Relaxed crystal structures

Lu2O2Se (P-3m1), relaxed in r2SCANh:
{"group": "P-3m1", "cell": {"a": 3.742, "c": 6.677}, "sites": [["Lu", "2d", "1/3", "2/3", 0.2916], ["O", "2d", "1/3", "2/3", 0.6256], ["Se", "1a", 0, 0, 0]]}

Lu15GaO16Se8 (Cm), relaxed in r2SCANh:
{"group": "Cm", "cell": {"a": 12.878, "b": 14.881, "c": 9.289, "beta": 133.85}, "sites": [["Lu", "2a", 0, 0, 0], ["Lu", "2a", 0.0416, 0, 0.4185], ["Lu", "2a", 0.4968, 0, 0.9903], ["Lu", "4b", 0.0009, 0.2495, 0.0025], ["Lu", "4b", 0.0454, 0.2527, 0.4211], ["Lu", "4b", 0.2463, 0.1254, 0.9913], ["Lu", "4b", 0.2518, 0.3753, 0.0037], ["Lu", "4b", 0.2893, 0.3747, 0.4201], ["Lu", "4b", 0.2968, 0.1219, 0.4198], ["Ga", "2a", 0.5106, 0, 0.3536], ["O", "2a", 0.1684, 0, 0.3347], ["O", "2a", 0.364, 0, 0.0618], ["O", "2a", 0.6497, 0, 0.3357], ["O", "2a", 0.8778, 0, 0.0887], ["O", "4b", 0.1257, 0.3767, 0.0883], ["O", "4b", 0.1317, 0.1257, 0.0875], ["O", "4b", 0.1687, 0.2484, 0.3363], ["O", "4b", 0.3758, 0.2474, 0.0887], ["O", "4b", 0.4174, 0.3735, 0.3374], ["O", "4b", 0.4279, 0.1114, 0.3355], ["Se", "2a", 0.016, 0, 0.7031], ["Se", "2a", 0.5258, 0, 0.7139], ["Se", "4b", 0.0201, 0.2514, 0.7066], ["Se", "4b", 0.2702, 0.1258, 0.7051], ["Se", "4b", 0.2767, 0.3744, 0.7189]]}

Lu15BiO16Se8 (Cm), relaxed in r2SCANh:
{"group": "Cm", "cell": {"a": 13.018, "b": 15.03, "c": 9.345, "beta": 134.15}, "sites": [["Lu", "2a", 0, 0, 0], ["Lu", "2a", 0.0416, 0, 0.4155], ["Lu", "2a", 0.5008, 0, 0.0016], ["Lu", "4b", 0.001, 0.2508, 0.0007], ["Lu", "4b", 0.0401, 0.2486, 0.4138], ["Lu", "4b", 0.2486, 0.1259, 0.999], ["Lu", "4b", 0.2501, 0.3749, 0.9991], ["Lu", "4b", 0.2883, 0.1262, 0.4138], ["Lu", "4b", 0.2931, 0.3746, 0.4146], ["Bi", "2a", 0.55, 0, 0.434], ["O", "2a", 0.166, 0, 0.3328], ["O", "2a", 0.3729, 0, 0.0798], ["O", "2a", 0.6746, 0, 0.33], ["O", "2a", 0.8737, 0, 0.0805], ["O", "4b", 0.1218, 0.1248, 0.0808], ["O", "4b", 0.1252, 0.3742, 0.0814], ["O", "4b", 0.1665, 0.2507, 0.3331], ["O", "4b", 0.3749, 0.251, 0.0805], ["O", "4b", 0.409, 0.1326, 0.3288], ["O", "4b", 0.4171, 0.3755, 0.3321], ["Se", "2a", 0.0215, 0, 0.7087], ["Se", "2a", 0.5181, 0, 0.7105], ["Se", "4b", 0.0213, 0.25, 0.7087], ["Se", "4b", 0.2707, 0.1248, 0.7083], ["Se", "4b", 0.2731, 0.3724, 0.709]]}

Lu15InO16Se8 (Cm), relaxed in r2SCANh:
{"group": "Cm", "cell": {"a": 12.951, "b": 14.955, "c": 9.302, "beta": 134.11}, "sites": [["Lu", "2a", 0, 0, 0], ["Lu", "2a", 0.0412, 0, 0.4162], ["Lu", "2a", 0.4994, 0, 0.0018], ["Lu", "4b", 0.0001, 0.2503, 0.9998], ["Lu", "4b", 0.0412, 0.2502, 0.4158], ["Lu", "4b", 0.2505, 0.1246, 0.0007], ["Lu", "4b", 0.2497, 0.3749, 1], ["Lu", "4b", 0.2913, 0.1249, 0.4159], ["Lu", "4b", 0.2911, 0.3752, 0.4164], ["In", "2a", 0.5457, 0, 0.4259], ["O", "2a", 0.1663, 0, 0.3333], ["O", "2a", 0.3758, 0, 0.0854], ["O", "2a", 0.6669, 0, 0.3345], ["O", "2a", 0.8738, 0, 0.0815], ["O", "4b", 0.1237, 0.1251, 0.0817], ["O", "4b", 0.1242, 0.3755, 0.082], ["O", "4b", 0.1667, 0.2501, 0.3331], ["O", "4b", 0.3743, 0.2503, 0.0816], ["O", "4b", 0.4164, 0.1254, 0.3335], ["O", "4b", 0.4165, 0.375, 0.3335], ["Se", "2a", 0.021, 0, 0.7085], ["Se", "2a", 0.5204, 0, 0.7044], ["Se", "4b", 0.0205, 0.2498, 0.7083], ["Se", "4b", 0.268, 0.3762, 0.7048], ["Se", "4b", 0.2709, 0.1249, 0.7082]]}

Lu16O16TeSe7 (C2/m), relaxed in r2SCANh:
{"group": "C2/m", "cell": {"a": 12.997, "b": 15.003, "c": 9.357, "beta": 133.98}, "sites": [["Lu", "4i", 0.1873, 0, 0.7097], ["Lu", "4i", 0.3172, 0, 0.2985], ["Lu", "8j", 0.0617, 0.3747, 0.2895], ["Lu", "8j", 0.0655, 0.1267, 0.3003], ["Lu", "8j", 0.1879, 0.2511, 0.7093], ["O", "4i", 0.0223, 0, 0.3784], ["O", "4i", 0.4797, 0, 0.627], ["O", "8j", 0.0204, 0.2507, 0.3754], ["O", "8j", 0.2274, 0.3745, 0.6211], ["O", "8j", 0.2303, 0.1257, 0.6287], ["Te", "2a", 0, 0, 0], ["Se", "2b", 0, 0.5, 0], ["Se", "4g", 0, 0.2497, 0], ["Se", "8j", 0.2499, 0.3749, 0.9999]]}

Lu16O15Se8S (Cm), relaxed in r2SCANh:
{"group": "Cm", "cell": {"a": 13.106, "b": 15.123, "c": 9.387, "beta": 134.27}, "sites": [["Lu", "2a", 0, 0, 0], ["Lu", "2a", 0.1036, 0, 0.5758], ["Lu", "2a", 0.4788, 0, 0.9945], ["Lu", "2a", 0.5918, 0, 0.5529], ["Lu", "4b", 0.1036, 0.2496, 0.5794], ["Lu", "4b", 0.2186, 0.3605, 0.9995], ["Lu", "4b", 0.2306, 0.1234, 0.9926], ["Lu", "4b", 0.3529, 0.127, 0.5828], ["Lu", "4b", 0.3558, 0.3764, 0.5795], ["Lu", "4b", 0.4756, 0.2535, 0.9947], ["O", "2a", 0.272, 0, 0.9115], ["O", "2a", 0.3147, 0, 0.6638], ["O", "2a", 0.8175, 0, 0.6605], ["O", "4b", 0.0149, 0.3714, 0.9144], ["O", "4b", 0.0268, 0.1255, 0.9137], ["O", "4b", 0.0553, 0.3687, 0.66], ["O", "4b", 0.0626, 0.1239, 0.6604], ["O", "4b", 0.2702, 0.2466, 0.9135], ["O", "4b", 0.3121, 0.2539, 0.6648], ["Se", "2a", 0.2956, 0, 0.2907], ["Se", "2a", 0.7899, 0, 0.2882], ["Se", "4b", 0.0418, 0.3742, 0.2874], ["Se", "4b", 0.0446, 0.1263, 0.2925], ["Se", "4b", 0.2895, 0.2469, 0.2891], ["S", "2a", 0.7763, 0, 0.9254]]}

Lu15ScO16Se8 (Cm), relaxed in r2SCANh:
{"group": "Cm", "cell": {"a": 12.925, "b": 14.925, "c": 9.285, "beta": 134.1}, "sites": [["Lu", "2a", 0.0002, 0, 0.0002], ["Lu", "2a", 0.042, 0, 0.4178], ["Lu", "2a", 0.5, 0, 0], ["Lu", "4b", 0.0002, 0.2497, 0.0005], ["Lu", "4b", 0.0431, 0.251, 0.4185], ["Lu", "4b", 0.2505, 0.3751, 0.0011], ["Lu", "4b", 0.251, 0.1246, 0.0007], ["Lu", "4b", 0.2911, 0.3751, 0.4183], ["Lu", "4b", 0.294, 0.124, 0.4185], ["Sc", "2a", 0.5355, 0, 0.4037], ["O", "2a", 0.1677, 0, 0.3349], ["O", "2a", 0.3761, 0, 0.0849], ["O", "2a", 0.6624, 0, 0.3356], ["O", "2a", 0.8757, 0, 0.0845], ["O", "4b", 0.125, 0.3755, 0.0843], ["O", "4b", 0.1266, 0.1251, 0.0842], ["O", "4b", 0.1678, 0.2495, 0.3349], ["O", "4b", 0.3753, 0.2495, 0.0845], ["O", "4b", 0.4173, 0.3746, 0.3355], ["O", "4b", 0.4211, 0.1207, 0.3357], ["Se", "2a", 0.0208, 0, 0.7085], ["Se", "2a", 0.5229, 0, 0.7072], ["Se", "4b", 0.021, 0.2501, 0.7086], ["Se", "4b", 0.2695, 0.3767, 0.7078], ["Se", "4b", 0.2715, 0.1251, 0.709]]}

Lu15AlO16Se8 (Cm), relaxed in r2SCANh:
{"group": "Cm", "cell": {"a": 12.855, "b": 14.853, "c": 9.29, "beta": 133.76}, "sites": [["Lu", "2a", 0, 0, 0], ["Lu", "2a", 0.0419, 0, 0.419], ["Lu", "2a", 0.496, 0, 0.9878], ["Lu", "4b", 0.0011, 0.2496, 0.003], ["Lu", "4b", 0.0455, 0.2538, 0.4211], ["Lu", "4b", 0.245, 0.1259, 0.9889], ["Lu", "4b", 0.2523, 0.3754, 0.0045], ["Lu", "4b", 0.2879, 0.3751, 0.4198], ["Lu", "4b", 0.2982, 0.1213, 0.4196], ["Al", "2a", 0.4991, 0, 0.3303], ["O", "2a", 0.1691, 0, 0.3346], ["O", "2a", 0.3621, 0, 0.0585], ["O", "2a", 0.6429, 0, 0.334], ["O", "2a", 0.8787, 0, 0.0902], ["O", "4b", 0.1258, 0.377, 0.0891], ["O", "4b", 0.1329, 0.126, 0.0881], ["O", "4b", 0.1689, 0.2483, 0.3366], ["O", "4b", 0.3759, 0.2469, 0.0898], ["O", "4b", 0.4172, 0.3732, 0.3379], ["O", "4b", 0.4302, 0.1069, 0.3339], ["Se", "2a", 0.0146, 0, 0.7017], ["Se", "2a", 0.5267, 0, 0.7163], ["Se", "4b", 0.0198, 0.2518, 0.7056], ["Se", "4b", 0.2699, 0.1261, 0.704], ["Se", "4b", 0.2788, 0.3737, 0.7221]]}

LaLu15O16Se8 (Cm), relaxed in r2SCANh:
{"group": "Cm", "cell": {"a": 13.038, "b": 15.052, "c": 9.36, "beta": 134.15}, "sites": [["La", "2a", 0, 0, 0], ["Lu", "2a", 0.119, 0, 0.5721], ["Lu", "2a", 0.4924, 0, 0.9871], ["Lu", "2a", 0.6177, 0, 0.5714], ["Lu", "4b", 0.1188, 0.2507, 0.5723], ["Lu", "4b", 0.2395, 0.3746, 0.986], ["Lu", "4b", 0.245, 0.1268, 0.9854], ["Lu", "4b", 0.3678, 0.1251, 0.571], ["Lu", "4b", 0.369, 0.3737, 0.5693], ["Lu", "4b", 0.4929, 0.2481, 0.9857], ["O", "2a", 0.2854, 0, 0.9045], ["O", "2a", 0.3258, 0, 0.6529], ["O", "2a", 0.7734, 0, 0.9012], ["O", "2a", 0.8232, 0, 0.6461], ["O", "4b", 0.0336, 0.3757, 0.9037], ["O", "4b", 0.039, 0.1328, 0.9007], ["O", "4b", 0.075, 0.374, 0.6534], ["O", "4b", 0.0779, 0.1248, 0.6532], ["O", "4b", 0.2858, 0.2509, 0.9048], ["O", "4b", 0.3253, 0.2493, 0.6528], ["Se", "2a", 0.3155, 0, 0.286], ["Se", "2a", 0.806, 0, 0.2797], ["Se", "4b", 0.0554, 0.1296, 0.2849], ["Se", "4b", 0.0562, 0.3751, 0.2792], ["Se", "4b", 0.3059, 0.2498, 0.28]]}

Lu15YO16Se8 (Cm), relaxed in r2SCANh:
{"group": "Cm", "cell": {"a": 12.979, "b": 14.986, "c": 9.319, "beta": 134.14}, "sites": [["Lu", "2a", 0, 0, 0], ["Lu", "2a", 0.0416, 0, 0.4162], ["Lu", "2a", 0.5002, 0, 0.0001], ["Lu", "4b", 0.0001, 0.2502, 0], ["Lu", "4b", 0.0411, 0.2495, 0.4159], ["Lu", "4b", 0.2495, 0.1253, 0.9996], ["Lu", "4b", 0.25, 0.375, 0.9996], ["Lu", "4b", 0.2906, 0.1255, 0.4159], ["Lu", "4b", 0.2921, 0.3749, 0.416], ["Y", "2a", 0.5433, 0, 0.4201], ["O", "2a", 0.1667, 0, 0.3335], ["O", "2a", 0.3737, 0, 0.081], ["O", "2a", 0.669, 0, 0.3328], ["O", "2a", 0.8745, 0, 0.0822], ["O", "4b", 0.124, 0.125, 0.0823], ["O", "4b", 0.1248, 0.3747, 0.0823], ["O", "4b", 0.1667, 0.2503, 0.3336], ["O", "4b", 0.3746, 0.2502, 0.0822], ["O", "4b", 0.4149, 0.127, 0.3327], ["O", "4b", 0.4169, 0.3752, 0.3333], ["Se", "2a", 0.0208, 0, 0.7082], ["Se", "2a", 0.5199, 0, 0.7095], ["Se", "4b", 0.0209, 0.25, 0.7083], ["Se", "4b", 0.2706, 0.125, 0.7081], ["Se", "4b", 0.2721, 0.3739, 0.7092]]}
